Relaxed point defects in ZrSb2O7 (C2/c)

Each is one defect in a periodic cell, named by the atoms that it adds and removes. Nearby atoms may have rearranged, and its site needn't be the most stable one. Unless it was free, the lattice is the bulk crystal's, which may come from another functional.

Sb in place of one O atom (O55Sb17Zr8, charge +3), loosely relaxed in r2SCAN:
80
Lattice="8.5141 2.4146 5.7989 9.299 2.4146 -5.2544 0.3925 9.6582 -5.5267" pbc="T T T"
O 8.266 11.663 -8.644
O 6.975 9.362 -8.049
Sb 7.719 10.936 -6.963
O 9.417 5.201 -6.621
O 9.39 10.061 -6.589
O 4.149 9.248 -6.384
Sb 11.054 10.996 -6.286
O 13.038 11.57 -6.282
O 8.146 7.607 -5.811
O 6.889 5.021 -5.455
O 6.802 9.997 -5.389
Zr 4.987 5.826 -5.232
O 11.811 9.383 -5.246
Zr 13.711 13.152 -5.14
O 15.593 12.35 -5.038
O 3.279 7.176 -4.901
O 1.556 9.358 -4.774
O 10.501 6.94 -4.652
O 10.551 11.689 -4.584
Sb 7.562 3.482 -4.295
O 5.785 7.522 -4.313
Sb 7.513 8.505 -4.263
O 14.449 10.12 -4.031
O 9.135 4.507 -3.846
Sb 1.982 6.047 -3.754
Sb 16.306 10.894 -3.828
O 3.78 5.095 -3.707
Sb 11.008 8.496 -3.677
O 3.861 10.142 -3.703
O 9.208 9.308 -3.59
Sb 10.845 3.687 -3.481
O 12.864 7.688 -3.525
O 12.831 12.571 -3.368
O 7.892 11.704 -3.179
Zr 4.456 8.333 -2.937
O 6.54 4.592 -2.778
O 16.783 9.332 -2.841
O 6.354 9.441 -2.822
Zr 4.587 3.447 -2.698
O 8.009 7.31 -2.703
O 2.666 2.658 -2.582
O 2.569 7.531 -2.55
O 11.768 9.912 -2.524
O 11.628 5.206 -2.383
O 15.576 6.975 -2.371
Zr 13.637 6.203 -2.348
Zr 13.531 10.806 -2.261
O 1.326 5.129 -2.239
O 10.447 7.643 -1.948
O 10.339 2.929 -1.785
O 10.292 12.36 -1.806
O 5.379 6.795 -1.675
Sb 7.121 10.92 -1.608
O 5.392 1.958 -1.544
Sb 7.234 5.949 -1.526
O 14.209 4.444 -1.294
Sb 16.275 8.513 -1.18
Sb 8.97 8.728 -1.171
O 14.295 9.113 -1.231
O 8.997 5.292 -1.112
Sb 1.784 3.679 -1.024
O 3.716 4.39 -0.988
Sb 10.761 5.958 -0.753
O 12.603 6.812 -0.658
Sb 10.782 10.957 -0.551
O 7.674 2.869 -0.402
O 7.566 7.591 -0.287
O 16.676 5.031 -0.118
Zr 4.444 6.113 0.006
O 6.385 5.159 0.114
Zr 4.452 1.32 0.2
O 2.501 2.171 0.162
O 10.072 7.362 0.433
O 11.416 4.598 0.504
O 5.215 2.922 1.221
Sb 7.173 3.632 1.28
O 14.115 5.303 1.398
O 8.804 9.288 1.378
O 8.858 4.492 1.64
Sb 10.469 3.53 2.099

Sb in place of one O atom (O55Sb17Zr8, charge +5), loosely relaxed in r2SCAN:
80
Lattice="8.5141 2.4146 5.7989 9.299 2.4146 -5.2544 0.3925 9.6582 -5.5267" pbc="T T T"
O 8.303 11.677 -8.656
O 6.946 9.4 -8.109
Sb 7.72 10.957 -6.984
O 9.417 5.185 -6.62
O 9.379 10.034 -6.615
O 4.268 9.277 -6.441
Sb 11.04 10.966 -6.312
O 13.027 11.588 -6.201
O 8.134 7.595 -5.836
O 6.848 5.072 -5.408
O 6.8 10.031 -5.363
Zr 4.945 5.923 -5.304
O 11.816 9.411 -5.199
O 15.717 12.388 -5.16
Zr 13.75 13.131 -5.016
O 1.598 9.292 -4.837
O 10.546 6.93 -4.63
O 10.522 11.662 -4.601
Sb 7.554 3.527 -4.254
O 5.676 7.647 -4.291
Sb 7.477 8.499 -4.319
O 14.484 10.21 -4.114
O 9.172 4.493 -3.871
Sb 1.966 6.026 -3.792
Sb 16.373 10.895 -3.842
O 3.835 5.244 -3.708
O 3.916 10.126 -3.726
Sb 10.998 8.492 -3.649
O 9.179 9.257 -3.585
Sb 10.871 3.658 -3.505
O 12.882 7.85 -3.432
O 12.783 12.511 -3.338
O 7.896 11.685 -3.149
O 7.974 7.242 -2.751
O 16.758 9.315 -2.846
Zr 4.561 3.502 -2.72
O 6.546 4.561 -2.741
Zr 4.569 8.46 -2.705
O 2.669 7.557 -2.643
O 6.578 9.425 -2.601
O 11.62 5.198 -2.384
Zr 13.564 10.742 -2.352
Zr 13.56 6.213 -2.35
O 15.551 6.936 -2.33
O 11.6 9.968 -2.318
O 1.368 5.18 -2.199
O 10.444 7.594 -1.922
O 10.355 2.887 -1.828
O 10.225 12.325 -1.808
O 5.408 2.016 -1.567
O 5.415 6.781 -1.642
Sb 7.033 11.105 -1.564
Sb 7.248 5.879 -1.485
Sb 8.847 8.619 -1.393
O 14.107 4.463 -1.263
O 14.305 9.138 -1.264
Sb 16.274 8.478 -1.187
O 9.014 5.232 -1.136
Sb 1.767 3.684 -1.035
O 3.72 4.372 -0.958
Sb 10.764 5.921 -0.706
O 12.605 6.804 -0.624
Sb 10.951 11.047 -0.601
O 7.683 2.858 -0.375
O 7.58 7.542 -0.306
O 16.7 5.121 -0.105
Zr 4.443 6.083 -0.011
O 2.491 2.144 0.137
Zr 4.459 1.38 0.154
O 6.37 5.141 0.153
O 11.508 9.439 0.443
O 11.449 4.524 0.505
O 10.038 7.14 0.594
O 5.206 2.931 1.254
Sb 7.156 3.624 1.298
O 14.125 5.262 1.434
O 8.823 9.3 1.406
O 8.839 4.478 1.669
Sb 10.451 3.514 2.07
O 11.174 5.064 3.203

Sb in place of one O atom (O55Sb17Zr8, charge +7), loosely relaxed in r2SCAN:
80
Lattice="8.5141 2.4146 5.7989 9.299 2.4146 -5.2544 0.3925 9.6582 -5.5267" pbc="T T T"
O 8.401 11.73 -8.841
O 7.029 9.335 -8.118
O 10.65 12.333 -7.431
Sb 7.791 10.951 -7.282
O 9.362 5.271 -6.702
O 3.981 9.325 -6.538
Sb 11.215 10.775 -6.488
O 9.331 10.171 -6.339
O 13.061 11.532 -6.223
O 7.969 7.824 -5.941
O 6.789 5.236 -5.365
Zr 13.672 8.608 -5.243
O 11.748 9.333 -5.157
O 1.519 9.38 -5.049
O 15.664 12.314 -5.048
O 10.836 11.741 -4.771
O 10.296 7.019 -4.614
O 5.603 7.697 -4.379
Sb 7.497 3.656 -4.333
Sb 7.542 8.084 -4.116
O 14.465 10.129 -4.056
Sb 9.165 11.244 -4.075
Sb 16.447 10.752 -3.971
O 9.15 4.504 -3.9
Sb 1.948 5.963 -3.837
O 9.183 9.321 -3.819
O 3.862 10.211 -3.835
O 3.892 5.241 -3.72
Sb 10.76 3.568 -3.519
O 12.851 7.616 -3.482
Sb 11.01 8.32 -3.42
O 12.847 12.588 -3.367
O 8.081 6.675 -3.067
O 16.747 9.174 -2.911
O 2.79 7.514 -2.777
Zr 4.698 8.641 -2.745
O 6.689 9.312 -2.728
Zr 4.72 3.772 -2.602
O 6.649 4.468 -2.593
O 2.745 2.635 -2.406
O 11.643 9.898 -2.365
Zr 13.564 10.87 -2.351
O 11.492 5.078 -2.32
Zr 13.403 5.901 -2.348
O 15.375 6.941 -2.273
O 10.175 12.037 -2.35
O 1.403 5.328 -2.113
O 10.286 7.631 -1.8
O 5.413 6.762 -1.66
O 5.513 1.915 -1.546
O 14.233 4.179 -1.362
Sb 7.318 6.029 -1.431
O 14.262 9.232 -1.302
Sb 7.252 10.817 -1.305
Sb 16.175 8.543 -1.198
O 8.983 10.01 -1.215
Sb 1.668 3.82 -0.984
O 8.939 5.096 -0.984
O 3.674 4.332 -0.896
Sb 10.591 6.052 -0.732
O 12.579 6.74 -0.664
Sb 10.668 10.827 -0.744
O 7.683 7.603 -0.393
O 16.483 5.254 -0.201
Zr 4.083 1.493 -0.098
O 7.504 2.29 0.05
O 6.284 5.097 0.069
O 2.289 2.276 0.18
Zr 13.298 8.403 0.345
Zr 13.361 3.622 0.437
O 11.416 4.55 0.427
O 11.386 9.33 0.371
O 10.09 6.758 0.988
O 5.071 2.856 1.162
Sb 6.816 3.779 1.346
O 8.758 3.889 1.506
O 14.094 5.301 1.461
O 8.78 9.289 1.688
Sb 10.646 3.788 2.071
O 7.205 2.041 2.459

Sb in place of one O atom (O55Sb17Zr8, charge -1), loosely relaxed in r2SCAN:
80
Lattice="8.5141 2.4146 5.7989 9.299 2.4146 -5.2544 0.3925 9.6582 -5.5267" pbc="T T T"
Sb 7.937 10.958 -7.011
O 9.381 5.094 -6.706
O 9.594 9.997 -6.563
O 3.925 9.424 -6.42
O 8.321 7.426 -6.236
Sb 11.23 10.895 -6.229
O 13.091 11.644 -6.174
O 6.791 5.126 -5.425
Sb 6.352 9.382 -5.405
O 11.93 9.357 -5.056
O 15.754 12.413 -5.076
Zr 13.843 13.175 -4.959
O 1.62 9.317 -4.837
O 10.316 7.156 -4.629
O 10.62 11.708 -4.606
O 5.258 7.654 -4.408
Sb 8.415 8.027 -4.409
Sb 7.486 3.598 -4.271
O 14.457 10.112 -4.066
Sb 16.438 10.776 -4.017
O 9.125 4.496 -3.842
Sb 2.001 6.114 -3.804
O 3.886 5.282 -3.737
O 3.859 10.488 -3.667
O 9.508 9.401 -3.646
Sb 10.764 3.585 -3.408
O 12.872 7.561 -3.427
Sb 11.164 8.498 -3.304
O 12.822 12.549 -3.323
O 7.963 2.102 -3.159
O 7.766 6.749 -3.191
O 7.753 11.606 -3.207
O 2.778 7.6 -2.654
Zr 4.752 8.636 -2.745
Zr 4.623 3.707 -2.632
O 6.571 4.531 -2.631
O 15.553 11.788 -2.581
O 2.68 2.636 -2.477
Zr 13.428 5.711 -2.423
O 15.436 6.802 -2.4
O 6.513 9.364 -2.372
O 11.443 5.151 -2.282
O 11.797 9.98 -2.194
O 1.502 5.288 -2.143
Zr 13.719 10.981 -2.148
O 10.192 12.361 -1.925
O 10.309 2.767 -1.763
O 10.328 7.585 -1.841
O 5.313 2.076 -1.645
O 5.366 6.755 -1.614
Sb 7.301 6.041 -1.467
Sb 7.329 10.888 -1.465
Sb 16.194 8.308 -1.382
O 14.32 9.118 -1.362
O 14.259 4.381 -1.194
Sb 1.612 3.756 -1.055
O 8.994 5.233 -1.068
O 8.999 10.036 -1.041
O 3.639 4.247 -0.839
O 12.62 6.747 -0.715
Sb 10.653 10.941 -0.709
Sb 10.67 6.087 -0.649
O 7.75 2.916 -0.404
O 7.681 7.62 -0.438
Zr 4.033 1.711 -0.168
O 16.579 5.214 -0.119
O 6.39 5.113 0.129
Zr 4.515 6.084 0.132
O 2.174 2.362 0.276
Zr 13.344 8.379 0.334
O 11.363 9.353 0.35
O 11.451 4.566 0.498
O 10.123 6.917 0.978
O 5.163 2.907 1.099
Sb 7.128 3.556 1.265
O 14.087 5.315 1.472
O 8.794 4.429 1.683
O 8.784 9.273 1.68
Sb 10.487 3.584 2.046
O 7.45 6.737 2.242

Sb in place of one O atom (O55Sb17Zr8, charge -3), loosely relaxed in r2SCAN:
80
Lattice="8.5141 2.4146 5.7989 9.299 2.4146 -5.2544 0.3925 9.6582 -5.5267" pbc="T T T"
O 8.317 11.721 -8.622
O 6.948 9.309 -8.007
Sb 7.716 10.918 -6.995
O 9.461 10.108 -6.709
O 9.377 5.174 -6.639
O 4.049 9.38 -6.48
Sb 11.146 10.992 -6.266
O 13.079 11.684 -6.211
O 8.153 7.659 -5.866
O 6.783 10.012 -5.414
O 6.932 5.198 -5.326
Zr 4.892 5.876 -5.285
O 3.417 7.173 -5.256
O 11.773 9.336 -5.207
O 15.369 12.317 -4.866
O 1.581 9.292 -4.664
O 10.482 6.86 -4.592
O 10.562 11.771 -4.642
O 5.745 7.586 -4.344
Sb 7.507 8.484 -4.26
Sb 7.578 3.607 -4.214
O 14.343 9.955 -3.978
Sb 16.117 10.821 -3.869
O 9.227 4.508 -3.76
O 9.225 9.294 -3.777
O 3.975 10.105 -3.822
O 3.841 5.119 -3.689
Sb 1.847 6.102 -3.666
Sb 10.957 8.414 -3.596
Sb 10.928 3.636 -3.454
O 12.844 7.638 -3.524
O 12.852 12.358 -3.387
Zr 4.424 3.386 -2.923
O 7.942 7.079 -2.938
Zr 4.62 8.461 -2.854
O 6.444 4.517 -2.757
O 6.48 9.38 -2.786
O 16.811 9.368 -2.816
O 11.892 5.106 -2.612
O 2.76 7.691 -2.481
O 11.727 9.85 -2.5
O 15.589 7.003 -2.399
O 2.676 2.458 -2.288
Zr 13.621 6.092 -2.327
Zr 13.464 10.785 -2.215
O 1.404 5.052 -2.085
O 10.525 7.439 -1.974
O 10.194 12.273 -1.876
O 5.427 1.968 -1.655
O 10.434 2.986 -1.71
O 5.234 6.727 -1.701
Sb 7.074 5.975 -1.618
Sb 7.417 11.036 -1.538
O 14.37 4.405 -1.315
O 14.342 9.151 -1.257
Sb 16.247 8.518 -1.164
O 8.719 5.248 -1.141
Sb 1.749 3.598 -0.94
O 3.738 4.227 -0.947
Sb 9.02 8.548 -0.895
Sb 10.598 5.733 -0.738
O 12.823 6.758 -0.651
Sb 10.707 10.904 -0.522
O 7.69 2.832 -0.417
O 7.3 7.511 -0.336
O 16.664 5.316 -0.062
Zr 4.411 1.444 0.043
Zr 4.371 5.962 0.02
O 6.3 5.121 0.106
O 2.416 2.067 0.153
Zr 13.358 3.645 0.359
O 9.931 7.248 0.42
O 5.249 2.916 1.147
O 8.487 9.279 1.111
Sb 7.195 3.685 1.228
O 11.77 4.806 1.212
O 14.234 5.294 1.374
O 8.954 4.489 1.565
Sb 10.55 3.501 2.165
O 7.507 2.142 2.279

Sb in place of one O atom (O55Sb17Zr8, charge +2, atomic moments summing to 0.9 μB), loosely relaxed in r2SCAN:
80
Lattice="8.5141 2.4146 5.7989 9.299 2.4146 -5.2544 0.3925 9.6582 -5.5267" pbc="T T T"
O 8.257 11.67 -8.645
O 6.97 9.344 -8.024
Sb 7.714 10.934 -6.967
O 9.413 5.207 -6.614
O 9.391 10.073 -6.593
O 4.127 9.26 -6.382
Sb 11.058 10.998 -6.286
O 13.047 11.557 -6.278
O 8.142 7.619 -5.813
O 6.88 5.062 -5.423
O 6.811 10.002 -5.394
O 11.793 9.369 -5.252
Zr 4.959 5.839 -5.242
Zr 13.762 13.145 -5.156
O 15.583 12.332 -4.96
O 3.298 7.181 -4.843
O 1.526 9.396 -4.753
O 10.498 6.925 -4.662
O 10.551 11.693 -4.588
Sb 7.561 3.511 -4.275
O 5.787 7.512 -4.331
Sb 7.507 8.504 -4.256
O 14.436 10.092 -4.009
O 9.131 4.538 -3.805
Sb 16.294 10.875 -3.806
O 3.78 5.068 -3.709
Sb 1.99 6.043 -3.745
Sb 11.006 8.471 -3.676
O 3.848 10.139 -3.698
O 9.211 9.286 -3.613
Sb 10.844 3.706 -3.468
O 12.868 7.66 -3.546
O 12.838 12.583 -3.379
Zr 4.458 8.327 -2.956
O 6.339 9.437 -2.869
O 6.535 4.578 -2.76
O 16.783 9.318 -2.823
Zr 4.585 3.43 -2.703
O 7.996 7.278 -2.71
O 2.663 2.678 -2.6
O 11.778 9.896 -2.564
O 2.565 7.53 -2.536
O 11.656 5.188 -2.377
O 15.584 6.98 -2.368
Zr 13.66 6.2 -2.349
Zr 13.501 10.818 -2.258
O 1.328 5.128 -2.233
O 10.484 7.576 -1.973
O 10.347 2.941 -1.769
O 5.367 6.782 -1.691
Sb 7.207 10.965 -1.627
O 5.38 1.947 -1.539
Sb 7.222 5.938 -1.519
O 14.25 4.44 -1.301
Sb 16.264 8.515 -1.161
O 14.282 9.114 -1.236
O 8.995 5.3 -1.102
Sb 8.973 8.644 -1.144
Sb 1.791 3.67 -1.03
O 3.717 4.393 -0.996
Sb 10.776 5.943 -0.76
O 12.621 6.795 -0.659
Sb 10.716 11.015 -0.562
O 7.664 2.886 -0.434
O 7.519 7.539 -0.256
O 16.661 5.127 -0.111
Zr 4.423 6.132 -0.002
O 6.36 5.15 0.11
Zr 4.466 1.302 0.222
O 2.509 2.169 0.158
O 10.095 7.332 0.447
O 11.434 4.592 0.494
O 5.216 2.921 1.216
Sb 7.179 3.661 1.25
O 14.118 5.307 1.399
O 8.801 9.258 1.406
O 8.869 4.522 1.599
Sb 10.476 3.555 2.066
O 7.523 2.093 2.296
O 9.9 2.774 3.696

Sb in place of one O atom (O55Sb17Zr8, charge +4, atomic moments summing to 0.8 μB), loosely relaxed in r2SCAN:
80
Lattice="8.5141 2.4146 5.7989 9.299 2.4146 -5.2544 0.3925 9.6582 -5.5267" pbc="T T T"
O 8.312 11.684 -8.656
O 6.981 9.396 -8.114
Sb 7.721 10.957 -6.991
O 9.422 5.203 -6.623
O 9.376 10.049 -6.592
O 4.151 9.241 -6.405
Sb 11.047 10.968 -6.297
O 13.048 11.56 -6.213
O 8.14 7.595 -5.862
O 6.855 5.062 -5.42
O 6.779 10.011 -5.403
Zr 4.927 5.91 -5.317
O 11.809 9.381 -5.23
O 15.694 12.36 -5.147
Zr 13.741 13.121 -5.035
O 1.61 9.334 -4.77
O 10.505 6.943 -4.613
O 10.558 11.667 -4.582
Sb 7.462 8.492 -4.356
Sb 7.553 3.524 -4.267
O 5.683 7.628 -4.318
O 14.482 10.185 -4.077
O 9.153 4.51 -3.864
Sb 16.379 10.881 -3.852
Sb 1.991 6.006 -3.78
O 3.89 5.242 -3.656
O 3.919 10.165 -3.691
Sb 11.027 8.491 -3.641
O 9.174 9.253 -3.604
Sb 10.852 3.682 -3.474
O 12.88 7.745 -3.487
O 12.812 12.555 -3.325
O 7.908 11.688 -3.149
O 16.781 9.307 -2.853
O 7.961 7.252 -2.785
Zr 4.524 8.428 -2.777
Zr 4.575 3.505 -2.708
O 6.561 4.556 -2.732
O 6.511 9.425 -2.68
O 2.666 2.692 -2.602
O 2.639 7.558 -2.621
O 11.708 9.935 -2.462
O 11.59 5.229 -2.373
Zr 13.562 6.167 -2.376
O 15.546 6.93 -2.342
Zr 13.555 10.812 -2.285
O 1.371 5.211 -2.166
O 10.365 2.907 -1.787
O 10.402 7.681 -1.845
O 5.403 1.988 -1.565
O 5.432 6.802 -1.64
Sb 7.048 11.062 -1.572
Sb 7.256 5.893 -1.493
Sb 8.762 8.72 -1.498
O 14.129 4.454 -1.26
O 14.313 9.148 -1.264
O 9.022 5.246 -1.158
Sb 16.267 8.472 -1.201
Sb 1.772 3.706 -1.021
O 3.727 4.379 -0.95
Sb 10.75 5.95 -0.684
O 12.599 6.809 -0.65
Sb 10.778 10.988 -0.594
O 7.683 2.855 -0.383
O 7.645 7.546 -0.319
O 16.702 5.09 -0.103
Zr 4.449 6.124 -0.001
Zr 4.407 1.347 0.132
O 6.376 5.147 0.145
O 2.485 2.183 0.167
O 11.453 4.513 0.48
O 11.583 9.427 0.576
O 10.097 6.999 0.759
O 5.219 2.888 1.24
Sb 7.152 3.616 1.288
O 14.13 5.262 1.431
O 8.846 9.269 1.374
O 8.832 4.48 1.636
Sb 10.458 3.546 2.069
O 9.888 2.763 3.724

Sb in place of one O atom (O55Sb17Zr8, charge +6, atomic moments summing to 0.7 μB), loosely relaxed in r2SCAN:
80
Lattice="8.5141 2.4146 5.7989 9.299 2.4146 -5.2544 0.3925 9.6582 -5.5267" pbc="T T T"
O 8.42 11.763 -8.779
O 7.026 9.317 -8.088
O 10.68 12.365 -7.402
Sb 7.788 10.931 -7.257
O 9.404 5.205 -6.758
O 3.989 9.317 -6.52
Sb 11.217 10.785 -6.477
O 9.343 10.153 -6.346
O 13.063 11.541 -6.215
O 8.102 7.654 -6.006
O 6.763 5.166 -5.416
Zr 13.68 8.59 -5.231
O 11.766 9.338 -5.157
Zr 13.753 13.26 -5.068
O 1.549 9.348 -4.999
O 15.663 12.34 -4.979
O 10.842 11.755 -4.764
O 10.36 6.98 -4.6
O 5.507 7.692 -4.408
Sb 7.494 3.642 -4.33
Sb 7.477 8.26 -4.287
O 14.456 10.137 -4.058
Sb 16.438 10.732 -3.963
Sb 9.166 11.25 -4.026
O 9.15 4.509 -3.915
Sb 1.944 5.955 -3.84
O 9.277 9.342 -3.775
O 3.877 10.23 -3.802
O 3.884 5.227 -3.724
Sb 10.764 3.575 -3.512
O 12.871 7.641 -3.461
Sb 11.013 8.316 -3.415
O 12.839 12.585 -3.346
O 7.946 6.816 -3.192
O 16.728 9.118 -2.962
O 2.756 7.508 -2.774
Zr 4.688 8.589 -2.748
Zr 4.736 3.792 -2.581
O 6.656 4.512 -2.634
O 6.585 9.337 -2.55
O 2.762 2.668 -2.427
O 11.487 5.097 -2.338
Zr 13.405 5.896 -2.337
O 15.388 6.917 -2.301
O 11.657 9.888 -2.33
Zr 13.56 10.848 -2.339
O 10.194 12.054 -2.332
O 1.404 5.306 -2.123
O 10.248 7.615 -1.821
O 5.378 6.741 -1.676
O 5.52 1.922 -1.522
Sb 7.323 6.109 -1.531
O 14.225 4.287 -1.281
O 14.277 9.217 -1.308
Sb 7.226 10.799 -1.293
Sb 16.199 8.471 -1.23
O 8.98 10.025 -1.194
O 8.919 5.145 -1.051
Sb 1.668 3.799 -0.988
O 3.674 4.33 -0.885
Sb 10.587 6.059 -0.739
O 12.549 6.759 -0.677
Sb 10.666 10.829 -0.73
O 7.654 7.634 -0.412
O 16.528 5.215 -0.169
Zr 4.103 1.47 -0.063
O 6.304 5.104 0.014
O 7.533 2.289 0.056
O 2.297 2.237 0.156
Zr 13.308 8.402 0.342
O 11.414 4.554 0.42
O 11.368 9.31 0.366
O 10.067 6.758 0.977
O 5.078 2.871 1.16
Sb 6.831 3.786 1.302
O 8.767 3.901 1.502
O 14.095 5.278 1.502
O 8.766 9.27 1.7
Sb 10.65 3.807 2.075
O 7.186 2.046 2.478

Sb in place of one Zr atom (O56Sb17Zr7, charge +1), loosely relaxed in r2SCAN:
80
Lattice="8.5141 2.4146 5.7989 9.299 2.4146 -5.2544 0.3925 9.6582 -5.5267" pbc="T T T"
O 8.221 11.711 -8.633
Sb 7.697 10.883 -6.993
O 9.406 5.207 -6.638
O 9.379 10.032 -6.618
O 4.181 9.278 -6.412
Sb 11.07 10.899 -6.277
O 13.028 11.613 -6.187
O 8.035 7.633 -5.881
O 6.785 5.116 -5.402
O 6.697 9.974 -5.355
Sb 4.845 10.864 -5.386
Zr 13.753 8.444 -5.108
O 11.813 9.372 -5.108
O 15.689 12.365 -5.11
O 1.672 9.298 -4.878
O 10.564 6.854 -4.629
O 10.531 11.716 -4.63
O 5.576 7.685 -4.325
Sb 7.529 3.59 -4.235
Sb 7.509 8.397 -4.204
O 14.481 10.136 -4.065
Sb 16.432 10.839 -3.963
O 9.222 4.454 -3.893
O 9.193 9.281 -3.873
Sb 1.969 6.022 -3.795
O 3.92 5.307 -3.685
O 4.018 10.142 -3.745
Sb 10.905 3.604 -3.517
Sb 10.877 8.408 -3.517
O 12.832 7.718 -3.399
O 12.825 12.534 -3.412
O 7.87 6.855 -3.116
O 7.843 11.691 -3.134
O 16.762 9.297 -2.849
O 2.708 2.729 -2.653
Zr 4.639 3.66 -2.648
O 6.59 4.529 -2.622
O 2.712 7.544 -2.633
Zr 4.665 8.419 -2.605
O 6.594 9.343 -2.602
O 11.632 5.121 -2.375
O 15.487 6.933 -2.38
Zr 13.543 10.852 -2.384
Zr 13.568 6.049 -2.328
O 11.625 9.971 -2.33
O 15.48 11.783 -2.336
O 1.43 5.219 -2.14
O 10.379 2.778 -1.877
O 10.35 7.606 -1.862
O 5.38 6.765 -1.572
O 5.282 1.931 -1.505
Sb 7.332 6.054 -1.461
Sb 7.322 10.894 -1.466
O 14.287 4.367 -1.299
O 14.281 9.184 -1.313
Sb 16.236 8.494 -1.195
Sb 1.789 3.677 -1.053
O 9.011 5.181 -1.107
O 9.008 10.036 -1.107
O 3.724 4.388 -0.93
Sb 10.682 6.066 -0.748
Sb 10.678 10.915 -0.744
O 12.632 6.767 -0.646
O 7.63 2.774 -0.376
O 7.661 7.596 -0.354
O 16.582 5.187 -0.082
O 2.603 2.102 0.098
O 6.381 5.102 0.147
Zr 13.36 3.624 0.408
O 11.423 4.538 0.399
Zr 13.36 8.461 0.397
O 11.433 9.385 0.394
O 10.152 6.894 0.897
O 5.121 2.797 1.156
Sb 7.136 3.574 1.288
O 14.085 5.288 1.478
O 8.805 4.453 1.651
O 8.803 9.309 1.651
Sb 10.491 3.595 2.009
O 9.971 2.797 3.677

Sb in place of one Zr atom (O56Sb17Zr7, charge -1), loosely relaxed in r2SCAN:
80
Lattice="8.5141 2.4146 5.7989 9.299 2.4146 -5.2544 0.3925 9.6582 -5.5267" pbc="T T T"
O 8.287 11.71 -8.68
Sb 7.75 10.913 -7.016
O 9.396 5.189 -6.647
O 9.425 10.029 -6.648
O 4.113 9.049 -6.453
Sb 11.097 10.896 -6.265
O 13.031 11.605 -6.151
O 8.079 7.574 -5.887
O 6.767 5.13 -5.378
O 6.883 9.92 -5.447
O 11.831 9.358 -5.132
O 15.688 12.364 -5.124
O 1.628 9.287 -4.904
O 10.521 6.913 -4.622
O 10.557 11.705 -4.611
O 5.577 7.725 -4.341
Sb 7.534 8.426 -4.258
Sb 7.503 3.595 -4.244
O 14.484 10.095 -4.075
Sb 16.431 10.82 -3.973
O 9.175 4.46 -3.863
O 9.205 9.299 -3.864
Sb 1.983 5.996 -3.77
O 3.937 5.298 -3.687
O 3.836 10.113 -3.571
Sb 10.85 3.575 -3.494
Sb 10.883 8.432 -3.505
O 12.815 7.712 -3.397
O 12.839 12.54 -3.402
O 7.853 6.891 -3.133
O 7.848 11.713 -3.132
O 16.778 9.288 -2.857
O 2.711 2.699 -2.617
Zr 4.649 3.61 -2.619
O 6.584 4.538 -2.624
O 2.716 7.535 -2.632
Zr 4.651 8.467 -2.634
O 6.588 9.374 -2.639
Zr 13.528 6.024 -2.363
O 11.609 9.944 -2.378
Zr 13.583 10.879 -2.35
O 15.513 11.768 -2.386
O 11.6 5.135 -2.326
O 15.505 6.959 -2.333
O 1.447 5.182 -2.122
O 10.335 7.615 -1.854
O 10.311 2.778 -1.831
O 5.464 1.961 -1.682
O 5.363 6.775 -1.569
Sb 7.317 6.077 -1.486
Sb 7.318 10.901 -1.483
O 14.275 4.362 -1.308
O 14.3 9.191 -1.313
Sb 16.231 8.471 -1.207
O 9.001 5.219 -1.108
O 8.995 10.031 -1.115
Sb 1.767 3.648 -0.996
O 3.723 4.35 -0.914
Sb 10.683 6.083 -0.739
Sb 10.683 10.883 -0.75
O 12.63 6.808 -0.637
O 7.673 2.787 -0.352
O 7.667 7.621 -0.38
O 16.556 5.198 -0.1
Sb 4.454 1.208 0.135
O 6.423 5.149 0.133
O 2.418 2.154 0.191
Zr 4.467 6.002 0.153
Zr 13.359 3.622 0.409
O 11.424 4.54 0.413
Zr 13.345 8.488 0.391
O 11.391 9.339 0.41
O 10.147 6.868 0.923
O 5.188 3.024 1.196
Sb 7.131 3.605 1.293
O 14.083 5.297 1.441
O 8.819 4.457 1.659
O 8.813 9.27 1.651
Sb 10.499 3.587 2.026
O 9.965 2.776 3.675
